Relaxed structures: P63mc BeO(11-20) on P63/mmc K3P(0001)

4 cells of BeO(11-20) on 3 of K3P(0001), with [1-102] along [1-100]; the film is strained by +4.9% and −3.1% in the plane and −0.4% along its normal. The learned potential PET-MAD placed the film on the substrate, for up to three pairs of terminations. DFT then relaxed up to 6 Å on each side of the interface, with the rest of the substrate held and the rest of the film rigid, and the same atoms of each slab alone.

The interface (96 Be, 45 K, 96 O and 15 P atoms), relaxed in r2SCAN+rVV10:
252
Lattice="0 9.7718 0 -8.4627 -4.8859 0 0 0 53.76" pbc="T T F"
K -8.454 -1.627 6.613
K -5.633 3.259 6.613
K -2.812 8.145 6.613
K -5.633 -0.002 8.356
P -2.825 1.619 8.371
K -8.454 4.884 8.356
K -2.812 4.884 8.356
P -5.646 6.505 8.371
P -0.004 6.505 8.371
K -5.643 3.255 10.065
K -0.001 3.255 10.065
K -2.822 8.141 10.065
K -5.642 -3.257 11.694
K -2.821 1.629 11.694
K 0 6.515 11.694
P -2.821 -1.629 13.378
K -5.642 0 13.378
K 0 0 13.378
P -5.642 3.257 13.378
P 0 3.257 13.378
K -2.821 4.886 13.378
K -5.642 -3.257 15.061
K -2.821 1.629 15.061
K 0 6.515 15.061
K -2.821 -1.629 16.678
K -5.642 3.257 16.678
K 0 3.257 16.678
P -5.642 -3.257 18.361
K -5.642 0 18.361
K 0 0 18.361
P -2.821 1.629 18.361
K -2.821 4.886 18.361
P 0 6.515 18.361
K -2.821 -1.629 20.044
K -5.642 3.257 20.044
K 0 3.257 20.044
K -5.642 -3.257 21.661
K -2.821 1.629 21.661
K 0 6.515 21.661
P -2.821 -1.629 23.345
K -5.642 0 23.345
K 0 0 23.345
P -5.642 3.257 23.345
P 0 3.257 23.345
K -2.821 4.886 23.345
K -5.642 -3.257 25.028
K -2.821 1.629 25.028
K 0 6.515 25.028
K -8.409 -1.354 26.74
K -5.356 3.091 26.679
K -3.03 8.009 26.735
K -8.375 4.873 27.404
P -2.642 1.569 28.333
P -8.315 1.711 28.342
P -5.612 6.409 28.327
K -2.688 4.845 28.936
K -5.506 -0.027 28.975
K -5.944 3.502 29.884
K -8.257 -2.382 30.018
K -2.01 8.429 30.001
O -7.238 -3.443 32.486
O -4.828 -2.364 32.519
O -5.11 0.225 32.49
O -2.706 1.268 32.535
O -6.962 3.713 32.474
O -3.003 3.88 32.489
O -0.616 4.926 32.515
O -0.906 7.547 32.493
Be -7.831 2.46 32.599
Be -3.619 2.502 32.632
Be -5.687 6.164 32.587
Be -5.733 -1.139 32.685
Be -3.591 0.061 32.695
Be -1.49 3.711 32.7
Be -7.855 4.957 32.685
Be -1.516 6.166 32.669
Be -7.719 -2.561 33.748
Be -8.048 0.067 33.739
Be -5.616 1.113 33.728
Be -5.933 3.732 33.726
Be -3.506 4.769 33.727
O -5.133 5.145 33.739
Be -3.819 7.397 33.749
O -6.91 -1.155 33.773
O -3.005 -0.968 33.782
O -0.557 0.058 33.779
Be -1.697 1.286 33.759
O -7.247 1.478 33.752
O -4.795 2.511 33.753
O -0.888 2.693 33.782
O -2.683 6.168 33.773
Be -1.378 8.428 33.752
O -7.237 -3.409 35.133
O -4.791 -2.379 35.142
O -5.122 0.259 35.131
O -2.674 1.285 35.149
Be -7.71 2.318 35.136
Be -3.827 2.519 35.142
O -6.904 3.728 35.125
O -3.008 3.92 35.13
O -0.559 4.95 35.141
Be -5.593 5.983 35.132
O -0.891 7.582 35.135
Be -5.939 -1.144 35.153
Be -3.477 -0.123 35.158
Be -1.362 3.541 35.158
Be -8.054 4.96 35.155
Be -1.713 6.18 35.151
Be -7.705 -2.571 36.468
O -6.911 -1.155 36.47
O -2.999 -0.973 36.473
Be -8.059 0.078 36.467
O -0.564 0.064 36.471
Be -5.591 1.095 36.464
Be -1.712 1.297 36.472
O -7.231 1.474 36.464
O -4.796 2.509 36.466
O -0.882 2.693 36.473
Be -5.944 3.74 36.462
Be -3.478 4.756 36.464
O -5.117 5.136 36.461
O -2.681 6.171 36.471
Be -3.829 7.402 36.469
Be -1.359 8.42 36.468
O -7.234 -3.414 37.807
O -4.795 -2.378 37.806
Be -5.94 -1.145 37.806
Be -3.472 -0.126 37.807
O -5.118 0.251 37.807
O -2.679 1.286 37.806
Be -7.703 2.317 37.807
Be -3.825 2.52 37.806
Be -1.356 3.538 37.807
O -6.911 3.729 37.806
O -3.002 3.915 37.807
Be -8.056 4.963 37.806
O -0.564 4.951 37.806
Be -5.587 5.981 37.807
Be -1.709 6.184 37.806
O -0.887 7.58 37.807
Be -7.703 -2.569 39.146
O -6.911 -1.157 39.145
O -3.002 -0.971 39.146
Be -8.056 0.077 39.145
O -0.564 0.065 39.145
Be -5.587 1.095 39.146
Be -1.709 1.298 39.145
O -7.234 1.472 39.146
O -4.795 2.508 39.145
O -0.887 2.694 39.146
Be -5.94 3.741 39.145
Be -3.472 4.76 39.146
O -5.118 5.137 39.146
O -2.679 6.172 39.145
Be -3.825 7.406 39.145
Be -1.356 8.424 39.146
O -7.234 -3.414 40.485
O -4.795 -2.378 40.485
Be -5.94 -1.145 40.485
Be -3.472 -0.126 40.485
O -5.118 0.251 40.485
O -2.679 1.286 40.485
Be -7.703 2.317 40.485
Be -3.825 2.52 40.485
Be -1.356 3.538 40.485
O -6.911 3.729 40.485
O -3.002 3.915 40.485
Be -8.056 4.963 40.485
O -0.564 4.951 40.485
Be -5.587 5.981 40.485
Be -1.709 6.184 40.485
O -0.887 7.58 40.485
Be -7.703 -2.569 41.824
O -6.911 -1.157 41.824
O -3.002 -0.971 41.825
Be -8.056 0.077 41.824
O -0.564 0.065 41.824
Be -5.587 1.095 41.824
Be -1.709 1.298 41.824
O -7.234 1.472 41.825
O -4.795 2.508 41.824
O -0.887 2.694 41.825
Be -5.94 3.741 41.824
Be -3.472 4.76 41.824
O -5.118 5.137 41.825
O -2.679 6.172 41.824
Be -3.825 7.406 41.824
Be -1.356 8.424 41.824
O -7.234 -3.414 43.164
O -4.795 -2.378 43.163
Be -5.94 -1.145 43.163
Be -3.472 -0.126 43.164
O -5.118 0.251 43.164
O -2.679 1.286 43.163
Be -7.703 2.317 43.164
Be -3.825 2.52 43.163
Be -1.356 3.538 43.164
O -6.911 3.729 43.163
O -3.002 3.915 43.164
Be -8.056 4.963 43.163
O -0.564 4.951 43.163
Be -5.587 5.981 43.164
Be -1.709 6.184 43.163
O -0.887 7.58 43.164
Be -7.708 -2.565 44.477
O -6.906 -1.158 44.492
O -3.004 -0.967 44.493
Be -8.053 0.078 44.477
O -0.559 0.063 44.492
Be -5.592 1.099 44.477
Be -1.706 1.299 44.477
O -7.236 1.476 44.493
O -4.79 2.506 44.492
O -0.889 2.697 44.493
Be -5.938 3.742 44.477
Be -3.477 4.764 44.477
O -5.12 5.14 44.493
O -2.675 6.17 44.492
Be -3.822 7.406 44.477
Be -1.361 8.428 44.477
O -7.235 -3.413 45.852
O -4.793 -2.381 45.851
Be -5.928 -1.154 45.883
Be -3.49 -0.118 45.884
O -5.119 0.251 45.852
O -2.677 1.284 45.851
Be -7.721 2.325 45.884
Be -3.812 2.51 45.883
Be -1.375 3.546 45.884
O -6.909 3.727 45.851
O -3.004 3.915 45.852
O -0.562 4.948 45.851
Be -8.043 4.953 45.883
Be -5.606 5.989 45.884
Be -1.696 6.175 45.883
O -0.888 7.58 45.852
Be -7.818 -2.393 46.943
Be -7.849 0.068 46.942
Be -5.702 1.271 46.943
Be -1.502 1.29 46.942
Be -5.734 3.733 46.942
Be -3.587 4.936 46.943
Be -3.618 7.397 46.942
Be -1.471 8.6 46.943
O -6.948 -1.169 47.125
O -2.993 -1.01 47.125
O -0.601 0.052 47.125
O -7.224 1.433 47.125
O -4.833 2.495 47.125
O -0.877 2.655 47.125
O -5.109 5.098 47.125
O -2.717 6.16 47.125

The strained slab of P63mc BeO(11-20) alone (96 Be and 96 O atoms), relaxed in r2SCAN+rVV10:
192
Lattice="0 9.7718 0 -8.4627 -4.8859 0 0 0 28" pbc="T T F"
O -7.174 -3.465 6.685
O -4.788 -2.399 6.685
O -5.058 0.2 6.685
O -2.673 1.265 6.685
O -6.904 3.708 6.684
O -2.943 3.864 6.685
O -0.557 4.93 6.685
O -0.827 7.529 6.685
Be -5.689 -1.163 6.858
Be -3.537 0.038 6.858
Be -7.769 2.481 6.858
Be -3.573 2.502 6.858
Be -1.421 3.703 6.858
Be -7.804 4.945 6.858
Be -5.653 6.145 6.858
Be -1.457 6.166 6.858
Be -7.675 -2.574 7.919
Be -7.998 0.055 7.919
Be -5.559 1.091 7.919
Be -1.651 1.277 7.919
Be -5.882 3.72 7.919
Be -3.444 4.755 7.919
Be -3.766 7.385 7.919
Be -1.328 8.419 7.919
O -6.861 -1.169 7.954
O -2.957 -0.98 7.954
O -0.514 0.052 7.954
O -7.188 1.462 7.954
O -4.746 2.495 7.954
O -0.841 2.684 7.954
O -5.073 5.127 7.954
O -2.63 6.16 7.954
O -7.189 -3.421 9.32
O -4.743 -2.39 9.32
Be -5.894 -1.156 9.334
Be -3.429 -0.137 9.334
O -5.073 0.244 9.32
O -2.627 1.275 9.32
Be -7.66 2.306 9.334
Be -3.778 2.508 9.334
Be -1.313 3.528 9.334
O -6.859 3.717 9.32
O -2.957 3.908 9.32
O -0.512 4.939 9.32
Be -8.01 4.951 9.334
Be -5.545 5.971 9.334
Be -1.663 6.172 9.334
O -0.842 7.572 9.32
Be -7.659 -2.582 10.649
Be -8.013 0.065 10.649
Be -5.544 1.082 10.649
Be -1.666 1.286 10.649
Be -5.897 3.729 10.649
Be -3.428 4.747 10.649
Be -3.781 7.393 10.649
Be -1.312 8.411 10.649
O -6.865 -1.167 10.653
O -2.952 -0.983 10.653
O -0.518 0.055 10.653
O -7.184 1.46 10.653
O -4.75 2.498 10.653
O -0.837 2.682 10.653
O -5.068 5.125 10.653
O -2.634 6.162 10.653
O -7.187 -3.424 11.989
O -4.748 -2.389 11.989
Be -5.894 -1.155 11.989
Be -3.425 -0.137 11.989
O -5.072 0.24 11.989
O -2.633 1.275 11.989
Be -7.657 2.306 11.989
Be -3.778 2.509 11.989
Be -1.31 3.528 11.989
O -6.864 3.718 11.989
O -2.956 3.905 11.989
O -0.517 4.94 11.989
Be -8.01 4.952 11.989
Be -5.541 5.971 11.989
Be -1.663 6.174 11.989
O -0.84 7.569 11.989
Be -7.657 -2.58 13.328
O -6.864 -1.167 13.328
O -2.956 -0.981 13.328
Be -8.01 0.066 13.328
O -0.517 0.054 13.328
Be -5.541 1.085 13.328
Be -1.663 1.288 13.328
O -7.187 1.462 13.328
O -4.748 2.497 13.328
O -0.84 2.683 13.328
Be -5.894 3.731 13.328
Be -3.425 4.749 13.328
O -5.072 5.126 13.328
O -2.633 6.161 13.328
Be -3.778 7.395 13.328
Be -1.31 8.414 13.328
O -7.187 -3.424 14.668
O -4.748 -2.389 14.667
Be -5.894 -1.155 14.667
Be -3.425 -0.137 14.668
O -5.072 0.24 14.668
O -2.633 1.275 14.667
Be -7.657 2.306 14.668
Be -3.778 2.509 14.667
Be -1.31 3.528 14.668
O -6.864 3.718 14.667
O -2.956 3.905 14.668
O -0.517 4.94 14.667
Be -8.01 4.952 14.667
Be -5.541 5.971 14.668
Be -1.663 6.174 14.667
O -0.84 7.569 14.668
Be -7.657 -2.58 16.007
O -6.864 -1.167 16.006
O -2.956 -0.981 16.007
Be -8.01 0.066 16.006
O -0.517 0.054 16.006
Be -5.541 1.085 16.007
Be -1.663 1.288 16.006
O -7.187 1.462 16.007
O -4.748 2.497 16.006
O -0.84 2.683 16.007
Be -5.894 3.731 16.006
Be -3.425 4.749 16.007
O -5.072 5.126 16.007
O -2.633 6.161 16.006
Be -3.778 7.395 16.006
Be -1.31 8.414 16.007
O -7.187 -3.424 17.346
O -4.748 -2.389 17.346
Be -5.894 -1.155 17.346
Be -3.425 -0.137 17.346
O -5.072 0.24 17.346
O -2.633 1.275 17.346
Be -7.657 2.306 17.346
Be -3.778 2.509 17.346
Be -1.31 3.528 17.346
O -6.864 3.718 17.346
O -2.956 3.905 17.346
O -0.517 4.94 17.346
Be -8.01 4.952 17.346
Be -5.541 5.971 17.346
Be -1.663 6.174 17.346
O -0.84 7.569 17.346
Be -7.661 -2.576 18.659
O -6.86 -1.169 18.675
O -2.958 -0.978 18.675
Be -8.007 0.067 18.659
O -0.513 0.052 18.675
Be -5.546 1.089 18.659
Be -1.66 1.288 18.659
O -7.189 1.465 18.675
O -4.744 2.495 18.675
O -0.842 2.687 18.675
Be -5.891 3.731 18.659
Be -3.43 4.753 18.659
O -5.074 5.13 18.675
O -2.628 6.16 18.675
Be -3.775 7.396 18.659
Be -1.315 8.417 18.659
O -7.189 -3.424 20.035
O -4.747 -2.391 20.034
O -5.073 0.24 20.035
O -2.631 1.273 20.034
O -6.862 3.716 20.034
O -2.957 3.905 20.035
O -0.515 4.938 20.034
O -0.842 7.569 20.035
Be -5.881 -1.165 20.066
Be -3.444 -0.129 20.067
Be -7.675 2.314 20.067
Be -3.765 2.5 20.066
Be -1.328 3.536 20.067
Be -7.997 4.943 20.066
Be -5.559 5.979 20.067
Be -1.65 6.164 20.066
Be -7.771 -2.404 21.126
Be -7.803 0.058 21.124
Be -5.656 1.261 21.126
Be -1.456 1.279 21.124
Be -5.687 3.722 21.124
Be -3.54 4.925 21.126
Be -3.571 7.387 21.124
Be -1.424 8.59 21.126
O -6.902 -1.18 21.307
O -2.946 -1.02 21.308
O -0.555 0.042 21.307
O -7.178 1.423 21.308
O -4.786 2.485 21.307
O -0.831 2.644 21.308
O -5.062 5.087 21.308
O -2.67 6.149 21.307
